Relaxed surfaces of Ba2Ag8Pd3Cd6 (R-3m)

Miller indices refer to the conventional cell with roughly a = 9.8 Å, c = 14.4 Å. A slab's termination, or an adsorbate's site, needn't be the most stable one. Unless it was free, the lattice is the bulk crystal's, which may come from another functional.

A (10-11) slab (32 Ag, 8 Ba, 24 Cd and 12 Pd atoms), relaxed in r2SCAN:
76
Lattice="7.4422 0 0 1.9275 14.759 0 0 0 30.4617" pbc="T T F"
Pd 1.312 7.697 8.306
Ba 6.31 5.546 8.835
Ba 7.163 12.835 8.917
Cd 5.784 1.703 9.145
Cd 2.439 5.416 9.112
Cd 6.635 9.099 9.11
Cd 3.383 12.886 9.142
Ag 2.815 0.6 9.535
Ag 3.786 7.997 9.514
Ag 1.928 10.145 9.469
Ag 0.972 2.7 9.555
Cd 3.705 3.246 10.553
Cd 4.647 10.625 10.563
Ag 0.048 0.046 10.818
Ag 0.975 7.389 10.996
Pd 4.698 0.854 11.573
Ag 6.501 3.07 11.575
Pd 1.464 4.53 11.601
Ag 3.864 6.063 11.557
Pd 5.643 8.231 11.585
Ag 7.489 10.405 11.559
Pd 2.401 11.93 11.56
Ag 4.834 13.433 11.579
Ag 1.877 1.632 12.299
Ag 2.842 9.048 12.301
Cd 7.616 13.222 12.535
Cd 6.625 5.815 12.57
Ag 6.564 1.106 13.641
Ag 1.949 6.359 13.656
Ag 7.513 8.486 13.66
Ag 2.906 13.727 13.653
Cd 3.703 0.098 14.072
Cd 0.588 3.65 14.082
Ba 4.138 3.627 14.057
Cd 4.654 7.488 14.07
Cd 1.547 11.044 14.066
Ba 5.112 11.019 14.055
Pd 1.449 1.259 15.229
Pd 2.406 8.659 15.233
Cd 6.643 2.43 16.392
Cd 3.267 6.268 16.379
Ba 7.16 6.291 16.405
Cd 7.594 9.819 16.389
Cd 4.236 13.632 16.395
Ba 8.113 13.658 16.407
Ag 3.785 1.432 16.801
Ag 1.906 3.559 16.806
Ag 4.733 8.811 16.82
Ag 2.877 10.95 16.809
Cd 4.673 4.102 17.891
Cd 5.609 11.454 17.927
Ag 1.013 0.87 18.161
Ag 1.978 8.286 18.162
Pd 5.654 1.686 18.876
Ag 7.433 3.855 18.904
Pd 2.391 5.388 18.861
Ag 4.796 6.848 18.887
Pd 6.599 9.064 18.889
Ag 8.391 11.244 18.883
Pd 3.382 12.747 18.901
Ag 5.736 14.271 18.903
Ag 2.88 2.529 19.465
Ag 3.807 9.872 19.644
Cd 7.593 6.672 19.908
Cd 8.577 14.052 19.899
Ag 7.511 1.921 20.948
Ag 2.883 7.218 20.907
Ag 8.483 9.317 20.927
Ag 3.855 14.531 20.993
Cd 1.416 4.501 21.35
Cd 5.513 8.214 21.316
Cd 2.399 11.791 21.32
Cd 4.662 0.819 21.352
Ba 6.061 11.842 21.545
Ba 4.987 4.372 21.626
Pd 2.543 2.221 22.155

A (10-11) slab (16 Ag, 4 Ba, 12 Cd and 6 Pd atoms), relaxed in r2SCAN with the first 13 atoms held:
38
Lattice="7.4422 0 0 -0.9638 7.3795 0 0 0 29.2915" pbc="T T F"
Ag 5.562 1.651 12.283
Cd 0.8 5.831 12.581
Ag 0.9 1.089 13.674
Ag 5.515 6.346 13.674
Cd 3.751 0.111 14.061
Ba 3.292 3.644 14.059
Cd 6.854 3.646 14.061
Pd 5.997 1.269 15.231
Cd 0.8 2.427 16.401
Ba 0.295 6.274 16.403
Cd 4.176 6.272 16.401
Ag 3.651 1.449 16.787
Ag 5.515 3.572 16.787
Pd 7.077 0.32 8.304
Ba 1.113 5.557 8.831
Cd 1.743 1.739 9.106
Cd 4.98 5.426 9.106
Ag 4.591 0.617 9.496
Ag 6.461 2.747 9.496
Cd 3.725 3.264 10.537
Ag 7.432 0.009 10.991
Pd 2.757 0.871 11.583
Ag 0.914 3.046 11.563
Pd 5.972 4.533 11.583
Ag 3.576 6.078 11.563
Cd 2.784 4.089 17.914
Ag 6.416 0.901 18.167
Pd 1.812 1.709 18.894
Ag -0.006 3.856 18.879
Pd 5.019 5.362 18.894
Ag 2.654 6.886 18.879
Ag 4.592 2.502 19.64
Cd -0.174 6.686 19.878
Ag -0.08 1.935 20.934
Ag 4.549 7.208 20.934
Cd 2.875 0.852 21.317
Cd 6.006 4.418 21.317
Ba 2.332 4.486 21.535

A (0001) slab (24 Ag, 6 Ba, 18 Cd and 9 Pd atoms), relaxed in r2SCAN with the first 19 atoms held:
57
Lattice="9.8197 0 0 -4.9099 8.5041 0 0 0 28.946" pbc="T T F"
Ba 0 5.669 12.721
Ag 2.825 0 12.819
Ag 6.995 0 12.819
Ag -1.413 2.447 12.819
Ag 1.413 2.447 12.819
Ag -3.497 6.058 12.819
Ag 3.497 6.058 12.819
Ba 4.91 2.835 12.917
Ag 0 0 14.234
Cd -2.352 4.312 15.026
Cd 2.352 4.312 15.026
Cd 0 8.385 15.026
Pd 0 2.835 15.23
Pd -2.455 7.087 15.23
Pd 2.455 7.087 15.23
Cd 2.352 1.358 15.433
Cd 7.468 1.358 15.433
Cd 4.91 5.789 15.433
Ag 0 5.669 16.225
Ba 0 0 7.782
Ba 0 5.669 7.795
Ag 3.537 0.42 8.122
Ag 6.282 0.42 8.122
Ag 2.132 2.854 8.122
Ag 7.688 2.854 8.122
Ag 3.504 5.231 8.122
Ag 6.315 5.231 8.122
Ag 4.91 2.835 9.336
Cd 0 2.754 10.163
Cd -2.525 7.127 10.163
Cd 2.525 7.127 10.163
Pd 2.423 1.399 10.451
Pd 7.396 1.399 10.451
Pd 4.91 5.706 10.451
Cd 4.91 0.111 10.683
Cd 2.551 4.196 10.683
Cd 7.269 4.196 10.683
Ag 0 0 11.353
Ag -1.412 3.211 17.592
Ag 1.412 3.211 17.592
Ag -2.836 5.676 17.592
Ag 2.836 5.676 17.592
Ag -1.423 8.122 17.592
Ag 1.423 8.122 17.592
Ba 4.91 2.835 17.663
Ba 0 0 17.855
Ag 0 5.669 19.088
Pd 4.91 0.068 19.898
Pd 2.514 4.218 19.898
Pd 7.306 4.218 19.898
Cd 2.552 1.474 20.074
Cd 7.267 1.474 20.074
Cd 4.91 5.557 20.074
Cd 0 3.015 20.187
Cd -2.299 6.997 20.187
Cd 2.299 6.997 20.187
Ag 4.91 2.835 20.875

A (11-20) slab (24 Ag, 6 Ba, 18 Cd and 9 Pd atoms), relaxed in r2SCAN with the first 19 atoms held:
57
Lattice="7.4422 0 0 1.9275 11.0182 0 0 0 29.1171" pbc="T T F"
Ag 5.578 1.585 12.81
Ag 3.791 9.433 12.81
Ag 0.964 5.509 13.482
Cd 2.728 1.112 13.749
Cd 6.642 9.907 13.749
Pd 0.482 2.755 13.852
Pd 1.446 8.264 13.852
Cd 5.678 4.397 13.956
Cd 3.691 6.621 13.956
Ag 0 0 14.222
Ag 2.828 3.924 14.895
Ag 6.542 7.094 14.895
Cd 1.339 1.759 16.307
Ba 5.219 1.762 16.307
Ag 7.489 4.431 16.307
Pd 4.685 5.509 16.307
Ag 1.881 6.587 16.307
Ba 4.15 9.256 16.307
Cd 8.031 9.259 16.307
Ag 3.028 3.768 8.196
Ag 6.341 7.25 8.196
Cd 5.771 4.405 8.693
Cd 3.599 6.613 8.693
Ag 0 0 8.929
Cd 2.688 1.06 9.001
Cd 6.682 9.958 9.001
Ag 0.964 5.509 9.122
Pd 0.564 2.752 9.16
Pd 8.806 8.266 9.16
Ag 5.435 1.711 9.832
Ag 3.935 9.307 9.832
Pd 3.721 0 11.38
Ba 3.113 3.744 11.38
Cd 6.968 3.727 11.43
Cd 2.401 7.291 11.43
Ba 6.257 7.275 11.38
Ag 0.934 1.055 11.476
Ag 8.436 9.963 11.476
Ag 2.835 3.966 17.767
Ag 6.534 7.053 17.767
Ag 0 0 18.302
Pd 0.496 2.778 18.731
Cd 5.637 4.376 18.689
Cd 3.733 6.643 18.689
Pd 8.873 8.24 18.731
Cd 2.788 1.156 18.781
Cd 6.581 9.862 18.781
Ag 0.964 5.509 19.228
Ag 5.676 1.574 19.935
Ag 3.694 9.444 19.935
Pd 3.721 0 21.044
Ag 0.978 1.024 20.974
Ag 8.392 9.994 20.974
Cd 7.067 3.721 21.219
Cd 2.302 7.297 21.219
Ba 3.254 3.559 21.435
Ba 6.116 7.459 21.435

A (01-12) slab (32 Ag, 8 Ba, 24 Cd and 12 Pd atoms), relaxed in r2SCAN:
76
Lattice="7.4422 0 0 0 19.6394 0 0 0 26.8182" pbc="T T F"
Ag 6.181 2.234 8.024
Ag 6.181 7.586 8.024
Pd 2.927 14.73 8.523
Cd 3.849 12.33 9.016
Cd 3.849 17.129 9.016
Cd 3.582 2.808 9.062
Ag 5.712 4.91 9.07
Cd 3.582 7.012 9.062
Ag 5.686 14.73 9.153
Ba 1.131 9.868 9.425
Ba 1.131 19.591 9.425
Ag 0.879 3.462 9.466
Ag 0.879 6.358 9.466
Ag 0.835 13.29 9.493
Ag 0.835 16.169 9.493
Cd 5.002 0.06 9.617
Cd 5.002 9.76 9.617
Pd 5.922 2.494 10.673
Pd 5.922 7.326 10.673
Pd 6.026 12.204 10.659
Pd 6.026 17.255 10.659
Ba 3.243 14.73 11.563
Ba 3.218 4.91 11.691
Cd 6.86 4.91 11.731
Cd 6.852 14.73 11.748
Ag 3.568 1.435 11.799
Ag 3.568 8.385 11.799
Ag 3.648 11.192 11.822
Ag 3.648 18.267 11.822
Ag 6.378 0.02 12.256
Cd 0.777 2.304 12.264
Cd 0.777 7.516 12.264
Ag 6.378 9.799 12.256
Cd 0.797 12.119 12.293
Cd 0.797 17.341 12.293
Pd 1.794 0.011 13.409
Ag 5.515 2.768 13.409
Ag 5.515 7.051 13.409
Pd 1.794 9.809 13.409
Ag 5.515 12.618 13.409
Ag 5.515 16.841 13.409
Cd 2.791 12.119 14.526
Cd 2.791 17.341 14.526
Ag 4.651 0.02 14.563
Cd 2.81 2.304 14.554
Cd 2.81 7.516 14.554
Ag 4.651 9.799 14.563
Ag 0.019 1.435 15.019
Ag 0.019 8.385 15.019
Ag 7.381 11.192 14.996
Ag 7.381 18.267 14.996
Ba 0.369 4.91 15.127
Cd 4.169 4.91 15.088
Cd 4.178 14.73 15.07
Ba 0.344 14.73 15.255
Pd 5.107 2.494 16.145
Pd 5.107 7.326 16.145
Pd 5.003 12.204 16.16
Pd 5.003 17.255 16.16
Cd 6.027 0.06 17.201
Cd 6.027 9.76 17.201
Ag 2.752 13.29 17.326
Ag 2.752 16.169 17.326
Ag 2.708 3.462 17.352
Ag 2.708 6.358 17.352
Ba 2.456 9.868 17.394
Ba 2.456 19.591 17.394
Ag 5.317 4.91 17.749
Ag 5.343 14.73 17.665
Cd 0.005 2.808 17.757
Cd 0.005 7.012 17.757
Cd 7.18 12.33 17.802
Cd 7.18 17.129 17.802
Pd 0.661 14.73 18.295
Ag 4.848 2.234 18.794
Ag 4.848 7.586 18.794

A (01-11) slab (40 Ag, 10 Ba, 30 Cd and 15 Pd atoms), relaxed in r2SCAN with the first 28 atoms held:
95
Lattice="9.8197 0 0 -4.9099 16.7783 0 0 0 28.0185" pbc="T T F"
Ag 3.497 3.959 11.9
Ag 6.322 3.959 11.9
Ag 4.91 10.969 12.283
Cd 0 0.877 12.788
Pd 4.91 6.234 12.787
Cd 0 11.591 12.787
Ag 4.91 1.499 13.292
Ag 3.497 8.509 13.675
Ag 6.322 8.509 13.675
Cd -2.352 16.556 13.855
Cd 2.352 16.556 13.855
Ag 2.085 2.719 14.009
Ag 7.735 2.719 14.009
Ba 0 8.228 13.96
Pd -2.455 11.108 14.009
Pd 2.455 11.108 14.009
Ba 4.91 13.989 14.059
Cd 2.558 5.661 14.164
Cd 7.261 5.661 14.164
Ag -1.413 13.708 14.344
Ag 1.413 13.708 14.344
Ag 4.91 3.939 14.727
Cd 0 4.562 15.231
Cd 4.91 10.626 15.231
Pd 0 15.983 15.231
Ag 0 11.248 15.736
Ag 3.497 1.479 16.118
Ag 6.322 1.479 16.118
Cd 4.91 9.123 8.019
Pd 0 3.635 8.449
Ba 0 11.042 8.81
Ag 4.91 15.501 8.756
Ba 4.91 5.68 8.863
Ag -1.49 5.853 8.869
Ag 1.49 5.853 8.869
Cd -2.63 13.858 8.987
Cd 2.63 13.858 8.987
Ag 2.558 0.023 9.107
Ag 7.261 0.023 9.107
Pd 2.553 8.419 9.245
Pd 7.267 8.419 9.245
Cd 2.416 2.963 9.262
Cd 7.404 2.963 9.262
Ag 3.487 11.058 9.527
Ag 6.333 11.058 9.527
Ag 0 1.239 9.904
Cd 4.91 1.854 10.212
Cd 0 7.901 10.276
Pd 4.91 13.241 10.532
Ag 4.91 8.517 10.943
Ba 0 15.28 11.33
Ag -3.469 15.521 11.337
Ag 3.469 15.521 11.337
Ba 0 4.259 11.515
Cd 2.555 6.811 11.455
Cd 7.265 6.811 11.455
Pd 2.51 1.355 11.567
Pd 7.31 1.355 11.567
Ag -2.002 9.783 11.574
Ag 2.002 9.783 11.574
Cd -2.503 12.693 11.754
Cd 2.503 12.693 11.754
Cd -2.407 9.534 16.27
Cd 2.407 9.534 16.27
Ba 0 1.152 16.404
Ag -2.915 12.447 16.45
Ag 2.915 12.447 16.45
Pd 2.485 4.066 16.464
Pd 7.334 4.066 16.464
Cd -2.363 15.401 16.547
Cd 2.363 15.401 16.547
Ag -1.445 6.709 16.676
Ag 1.445 6.709 16.676
Ba 4.91 6.936 16.693
Ag 0 13.706 17.081
Pd 0 8.99 17.503
Cd 4.91 3.586 17.814
Cd 4.91 14.352 17.77
Ag 0 4.18 18.09
Ag -1.419 11.183 18.495
Ag 1.419 11.183 18.495
Cd 2.238 2.429 18.734
Cd 7.582 2.429 18.734
Pd -2.368 13.832 18.777
Pd 2.368 13.832 18.777
Ag 2.535 5.381 18.914
Ag 7.285 5.381 18.914
Cd -2.283 8.349 19.031
Cd 2.283 8.349 19.031
Ag -3.448 16.479 19.093
Ag 3.448 16.479 19.093
Ba 0 16.583 19.118
Ba 4.91 11.185 19.199
Ag 0 6.705 19.255
Cd 0 13.143 19.995

A (02-21) slab (24 Ag, 6 Ba, 18 Cd and 9 Pd atoms), relaxed in r2SCAN with the first 23 atoms held:
57
Lattice="9.8197 0 0 -4.9099 10.0504 0 0 0 27.8721" pbc="T T F"
Cd 4.91 5.568 11.642
Cd 2.558 0.492 11.813
Cd 7.261 0.492 11.813
Ag 0 6.294 11.979
Ag -2.825 7.652 12.379
Ag 2.825 7.652 12.379
Ag 0 9.01 12.778
Cd 2.352 4.761 12.944
Cd 7.468 4.761 12.944
Cd 4.91 9.736 13.116
Ba 4.91 2.321 13.766
Ag 1.413 2.117 14.111
Ag 8.407 2.117 14.111
Pd 0 4.54 14.418
Pd -2.455 9.565 14.418
Pd 2.455 9.565 14.418
Ag -1.413 6.962 14.726
Ag 1.413 6.962 14.726
Ba 4.91 6.758 15.071
Cd 0 9.394 15.721
Cd 2.352 4.318 15.893
Cd 7.468 4.318 15.893
Ag 0 0.07 16.059
Ag 4.91 2.426 8.195
Ag 2.334 3.889 8.318
Ag 7.486 3.889 8.318
Cd 2.616 0.968 8.86
Cd 7.203 0.968 8.86
Ag 4.91 5.035 8.926
Cd 0 5.9 8.998
Ba 4.91 8.38 9.415
Ag -1.396 8.336 10.032
Ag 1.396 8.336 10.032
Pd -2.456 5.774 10.317
Pd 2.456 5.774 10.317
Pd 4.91 0.668 10.446
Ba 0 2.929 10.794
Ag 3.471 3.112 10.76
Ag 6.349 3.112 10.76
Ag 2.921 1.388 16.451
Ag 6.899 1.388 16.451
Ag 0 2.795 16.766
Cd -2.484 8.526 16.973
Cd 2.484 8.526 16.973
Cd 4.91 3.563 17.254
Ag 3.455 5.89 18.211
Ag 6.365 5.89 18.211
Ba 0 6.054 18.234
Pd 4.91 8.279 18.262
Pd 2.369 3.275 18.4
Pd 7.451 3.275 18.4
Ag 1.403 0.658 18.686
Ag 8.416 0.658 18.686
Ba 4.91 0.892 19.443
Cd 0 2.876 19.759
Cd -2.703 8.205 19.908
Cd 2.703 8.205 19.908

A (11-23) slab (24 Ag, 6 Ba, 18 Cd and 9 Pd atoms), relaxed in r2SCAN with the first 24 atoms held:
57
Lattice="7.4422 0 0 -0.9638 15.7261 0 0 0 26.6387" pbc="T T F"
Ag 4.615 7.296 11.34
Cd 1.764 8.342 11.454
Pd 6.96 3.264 11.599
Cd 3.751 13.913 11.744
Ag 0.9 14.958 11.859
Ag 4.615 4.65 12.33
Ag -0.047 6.151 12.31
Ag 6.478 9.175 12.33
Cd 1.764 3.937 13.102
Ba 1.259 11.745 13.25
Cd 5.139 11.744 13.247
Pd 2.757 6.529 13.319
Pd 5.997 14.392 13.319
Cd 0.375 1.314 13.392
Ba 4.256 1.313 13.389
Cd 3.751 9.121 13.537
Ag 6.478 3.883 14.309
Ag 5.562 6.906 14.329
Ag 0.9 8.407 14.309
Ag 3.651 13.825 14.78
Cd 0.8 14.87 14.894
Pd 5.997 9.793 15.039
Cd 3.751 4.715 15.184
Ag 0.9 5.761 15.299
Ag 5.554 0.771 8.092
Cd 2.608 1.715 8.085
Ag 0.024 2.561 8.944
Ag 4.617 13.911 9.025
Ag -0.124 15.315 8.976
Ba 2.144 5.321 9.601
Cd 1.737 13.156 9.581
Ba 4.335 10.358 9.729
Cd 6.033 5.267 9.798
Pd 3.671 0.005 9.933
Pd -0.471 7.841 10.015
Cd 0.456 10.501 9.963
Cd 4.691 2.638 10.112
Ag 6.504 12.998 10.823
Ag 6.508 0.4 10.937
Ag 1.916 1.969 10.933
Ag 3.604 11.102 15.713
Ag 6.421 12.655 15.722
Ag 5.545 15.717 15.663
Cd 0.835 10.429 16.533
Pd 5.97 5.282 16.616
Pd 1.829 13.07 16.692
Cd 6.944 7.819 16.849
Cd 4.868 2.776 17.023
Ba 0.974 2.689 17.055
Ba 3.381 7.73 17.056
Cd 2.697 15.65 17.17
Ag 5.499 10.517 17.692
Ag 4.691 13.56 17.737
Ag -0.089 14.9 17.677
Pd 6.067 0.668 18.164
Cd 2.935 11.39 18.543
Ag -0.019 12.294 18.55

A (12-32) slab (32 Ag, 8 Ba, 24 Cd and 12 Pd atoms), relaxed in r2SCAN with the first 29 atoms held:
76
Lattice="11.1856 0 0 1.2825 12.2543 0 0 0 27.4431" pbc="T T F"
Pd 4.079 6.353 11.731
Pd 9.672 6.353 11.731
Ag 6.875 6.056 11.952
Ba 11.116 9.811 12.26
Ag 2.522 1.992 12.355
Cd 4.912 3.778 12.385
Cd 10.903 1.008 12.607
Ag 11.248 3.956 12.625
Cd 5.31 0.843 12.73
Ag 5.635 8.45 12.797
Pd 7.516 10.513 13.2
Ag 8.115 0.321 13.602
Cd 8.44 7.928 13.669
Ag 2.502 4.815 13.774
Cd 2.848 7.763 13.792
Cd 8.838 4.993 14.014
Ag 11.228 6.779 14.045
Ba 3.917 11.214 14.139
Ag 6.875 2.715 14.447
Pd 4.079 2.418 14.668
Pd 9.672 2.418 14.668
Ag 1.282 2.122 14.89
Ba 5.523 5.877 15.197
Ag 9.398 10.312 15.292
Cd 11.787 12.098 15.323
Cd 6.593 9.328 15.544
Ag 5.655 0.022 15.562
Ag 11.228 4.515 15.735
Cd 1 9.163 15.668
Cd 1.545 3.274 7.916
Cd 7.865 0.416 8.111
Ba 2.787 6.982 8.122
Ag 1.087 0.293 8.168
Ag 10.019 2.298 8.196
Ag 6.992 10.258 8.711
Pd 4.105 10.309 8.899
Ba 4.303 1.297 8.989
Ag 1.32 9.953 9.024
Pd 9.75 10.203 9.199
Ag 8.062 6.224 9.425
Cd 10.615 7.697 9.425
Cd 10.88 4.817 9.681
Cd 5.425 5.041 9.673
Ag 5.623 7.969 9.764
Ag 9.999 0.119 9.996
Pd 0.647 2.242 10.3
Ag 2.641 4.239 10.512
Cd 2.926 11.874 10.835
Ag 8.084 8.72 10.922
Cd 8.416 11.773 10.907
Ba 8.218 2.961 11.049
Cd 3.225 8.911 11.101
Ag 5.66 10.757 11.136
Ag 1.301 6.544 11.488
Pd 1.943 6.542 16.142
Ag 3.818 8.617 16.51
Ag 8.141 0.847 16.626
Cd 8.431 3.867 16.638
Cd 2.829 3.939 16.667
Cd 3.196 1.043 16.997
Ag 5.545 2.928 17.001
Ba 9.536 7.453 17.368
Pd 5.336 10.774 17.43
Ag 2.569 11.036 17.406
Pd 10.953 10.693 17.606
Ag 8.076 10.41 17.805
Ag 3.868 6.233 18.168
Cd 6.028 8.195 18.298
Ag 1.579 8.416 18.302
Ba 11.055 1.792 18.356
Ag 5.665 0.598 18.456
Cd 0.956 5.486 18.508
Cd 6.515 5.121 18.65
Pd 7.643 2.562 18.842
Ag 9.502 4.616 19.19
Cd 9.547 12.187 19.44
